Relaxed structures: Pnma SrCaSi(100) on Pn-3m SiC2N4(100)

2 cells of SrCaSi(100) on 2 of SiC2N4(100), with [010] along [011]; the film is strained by +3.1% and −4.4% in the plane and +0.5% along its normal. The learned potential PET-MAD placed the film on the substrate, for up to three pairs of terminations. DFT then relaxed up to 6 Å on each side of the interface, with the rest of the substrate held and the rest of the film rigid, and the same atoms of each slab alone.

The strained slab of Pnma SrCaSi(100) alone (24 Ca, 24 Si and 24 Sr atoms), relaxed in r2SCAN+rVV10:
72
Lattice="6.6394 6.6394 0 -6.6394 6.6394 0 0 0 38.4" pbc="T T F"
Sr -3.651 7.189 7.504
Sr -0.331 10.509 7.504
Ca 0.299 3.238 8.081
Ca 3.619 6.557 8.081
Si 0.037 0.181 8.788
Si 3.357 3.5 8.788
Si -1.644 5.183 9.307
Si 1.676 8.502 9.307
Ca -4.441 4.66 9.916
Ca -1.121 7.98 9.916
Sr -1.927 2.146 10.841
Sr 1.393 5.466 10.841
Sr -4.541 8.078 11.282
Sr -1.222 11.398 11.282
Ca -1.94 5.479 12.305
Ca 1.38 8.799 12.305
Si -4.832 5.055 12.995
Si -1.512 8.374 12.995
Si 0.146 3.397 13.247
Si 3.466 6.717 13.247
Ca -0.327 0.534 13.95
Ca 2.993 3.854 13.95
Sr -2.914 3.127 14.972
Sr 0.405 6.446 14.972
Sr -3.634 7.164 15.322
Sr -0.314 10.484 15.322
Ca 0.417 3.117 16.342
Ca 3.737 6.436 16.342
Si -0.062 0.256 17.044
Si 3.257 3.576 17.044
Si -1.72 5.235 17.301
Si 1.6 8.554 17.301
Ca -4.562 4.777 18.004
Ca -1.243 8.096 18.004
Sr -1.975 2.185 19.026
Sr 1.345 5.505 19.026
Sr -4.577 8.105 19.374
Sr -1.258 11.425 19.374
Ca -1.986 5.513 20.396
Ca 1.334 8.833 20.396
Si -4.832 5.055 21.101
Si -1.512 8.374 21.101
Si 0.146 3.397 21.353
Si 3.466 6.717 21.353
Ca -0.327 0.534 22.056
Ca 2.993 3.854 22.056
Sr -2.914 3.127 23.078
Sr 0.405 6.446 23.078
Sr -3.634 7.164 23.428
Sr -0.314 10.484 23.428
Ca 0.417 3.117 24.448
Ca 3.737 6.436 24.448
Si -0.062 0.256 25.15
Si 3.257 3.576 25.15
Si -1.72 5.235 25.407
Si 1.6 8.554 25.407
Ca -4.591 4.79 26.066
Ca -1.271 8.109 26.066
Sr -2.001 2.206 27.129
Sr 1.318 5.526 27.129
Sr -4.613 8.13 27.519
Sr -1.294 11.45 27.519
Ca -2.105 5.624 28.462
Ca 1.215 8.944 28.462
Si -4.907 5.105 29.093
Si -1.588 8.425 29.093
Si 0.054 3.461 29.616
Si 3.374 6.781 29.616
Ca -0.229 0.422 30.276
Ca 3.091 3.741 30.276
Sr -2.898 3.089 30.891
Sr 0.421 6.409 30.891
